Relaxed surfaces of CuMg2InS4 (I-42m)

Miller indices refer to the conventional cell with roughly a = 5.6 Å, c = 11.3 Å. A slab's termination, or an adsorbate's site, needn't be the most stable one. Unless it was free, the lattice is the bulk crystal's, which may come from another functional.

A (110) slab (3 Cu, 3 In, 6 Mg and 12 S atoms), relaxed in r2SCAN with the first 8 atoms held:
24
Lattice="6.8455 0 0 -2.2493 6.4654 0 0 0 24.3474" pbc="T T F"
In 0 0 11.136
S 0.09 2.482 11.136
Cu 2.298 3.233 11.136
S 2.282 5.565 11.136
S 3.41 2.442 13.028
Mg 3.423 0 13.119
Mg -1.125 3.233 13.119
S -1.137 5.675 13.211
S -0.045 2.318 7.072
S 2.392 5.746 7.072
In 2.01 3.438 7.614
Cu 6.551 0.209 7.737
Mg -1.104 3.18 9.086
S -1.075 5.631 9.108
Mg 1.23 6.463 9.086
S 3.452 2.412 9.301
S -0.027 2.294 15.102
In 2.254 3.264 15.088
S 2.421 5.737 15.102
Cu -2.076 6.342 15.253
Mg 3.092 0.148 16.714
Mg 5.472 3.496 16.714
S 3.349 2.486 17.159
S -1.235 5.744 17.286

A (101) slab (6 Cu, 6 In, 12 Mg and 24 S atoms), relaxed in r2SCAN:
48
Lattice="5.6092 0 0 0 12.4892 0 0 0 29.375" pbc="T T F"
S 1.207 4.358 7.52
S 4.138 10.613 7.618
Cu 0.01 12.026 8.152
Mg 2.591 2.891 8.625
Mg 5.373 8.862 8.721
S 4.127 6.883 8.934
S 1.514 0.721 9.077
In 0.063 5.045 9.497
In 2.914 11.228 9.688
S 4.195 3.16 10.373
S 1.426 9.36 10.384
Mg 2.851 7.396 10.912
Mg 0.005 1.286 10.976
S 1.451 5.525 11.555
S 4.336 11.794 11.633
Cu 2.829 3.751 12.165
Cu 0.05 9.944 12.181
S 4.297 8.144 12.745
S 1.499 1.92 12.787
Mg 0.024 6.199 13.403
Mg 2.828 12.472 13.45
S 4.15 4.349 14.004
S 1.378 10.582 13.988
In 0.027 2.493 14.704
In 2.831 8.683 14.671
S 4.183 0.594 15.387
S 1.345 6.827 15.371
Mg 0.023 11.194 15.925
Mg 2.829 4.977 15.972
S 1.493 3.032 16.63
S 4.304 9.256 16.588
Cu 2.855 1.232 17.194
Cu 0.025 7.425 17.21
S 1.531 11.871 17.742
S 4.256 5.651 17.82
Mg 2.81 9.89 18.399
Mg 0.046 3.781 18.463
S 4.231 1.816 18.991
S 1.39 8.016 19.002
In 0.109 12.438 19.687
In 2.867 6.131 19.878
S 4.318 10.455 20.298
S 1.323 4.293 20.441
Mg 2.568 2.314 20.654
Mg 5.395 8.286 20.75
Cu 2.815 11.639 21.223
S 1.333 0.563 21.757
S 4.011 6.818 21.855

A (102) slab (6 Cu, 6 In, 12 Mg and 24 S atoms), relaxed in r2SCAN:
48
Lattice="5.6092 0 0 0 15.8231 0 0 0 24.3634" pbc="T T F"
S 1.3 15.735 7.02
S 1.402 7.959 7.105
S 1.422 11.796 7.077
S 1.405 3.939 7.192
Mg 2.578 13.753 7.542
Mg 2.565 6.002 7.687
Cu 2.372 9.903 7.738
In 2.453 1.835 7.779
Mg 0.088 11.831 9.036
Cu 0.234 15.81 9.068
Mg 0.02 3.971 9.218
In 0.084 8.019 9.154
S 4.141 9.938 9.166
S 4.377 13.942 9.156
S 4.371 1.856 9.289
S 4.259 5.943 9.349
S 1.481 0.014 11.052
S 1.535 3.979 11.159
Cu 2.855 5.925 11.221
S 1.502 7.821 11.216
Mg 2.82 9.884 11.214
S 1.354 11.86 11.209
In 2.918 13.773 11.165
Mg 2.927 1.973 11.305
Mg 0.015 7.886 13.149
S 4.307 9.949 13.147
Cu 0.05 11.844 13.142
Mg 0.122 15.796 13.058
In 0.114 3.996 13.199
S 4.159 5.909 13.154
S 4.339 13.79 13.205
S 4.285 1.933 13.311
S 1.454 11.826 15.015
S 1.567 0.09 15.074
Mg 2.825 13.798 15.145
S 1.572 3.827 15.208
S 1.336 7.832 15.197
In 2.888 9.751 15.21
Cu 3.039 1.959 15.296
Mg 2.892 5.938 15.328
In 5.258 0.111 16.584
Cu 5.177 7.867 16.625
Mg 5.37 11.767 16.677
Mg 5.382 4.017 16.822
S 4.209 13.83 17.171
S 4.105 2.035 17.343
S 4.227 5.973 17.286
S 4.206 9.81 17.259

A (211) slab (5 Cu, 5 In, 10 Mg and 20 S atoms), relaxed in r2SCAN with the first 15 atoms held:
40
Lattice="6.8455 0 0 -0.0488 10.4779 0 0 0 26.3062" pbc="T T F"
S 5.66 2.939 11.225
In 6.797 8.976 11.453
S 4.482 9.81 11.794
Mg 5.672 5.234 12.065
S 3.362 6 12.279
Cu 4.547 1.491 12.677
S 2.339 2.186 12.961
Mg 3.374 8.226 13.289
S 1.063 8.923 13.673
In 2.249 4.483 13.9
S 6.78 5.316 14.241
Mg 1.125 0.74 14.512
S 5.66 1.507 14.727
Cu 6.797 7.475 15.124
S 4.588 8.17 15.408
S 5.781 4.652 7.397
S 4.447 0.711 7.826
Mg 1.016 5.551 8.265
S 2.751 7.474 8.443
Cu 6.337 0.311 8.674
Mg 4.745 6.278 8.781
In 4.713 2.919 8.904
S 2.399 3.882 9.335
Mg 3.393 9.671 9.504
S 1.192 0.08 9.926
Cu 2.466 6.197 10.309
S 6.653 6.704 10.329
Mg 1.176 2.376 10.865
Mg 5.754 3.654 15.838
S 3.453 4.514 16.038
In 4.567 10.464 16.485
S 2.257 0.853 16.653
Cu 1.972 3.087 16.957
Mg 3.422 6.773 17.105
S 1.121 7.584 17.158
S 0.09 3.654 17.94
Mg 0.758 9.854 17.927
In 6.463 5.98 18.327
S 5.598 0.152 18.63
S 4.449 6.716 19.235
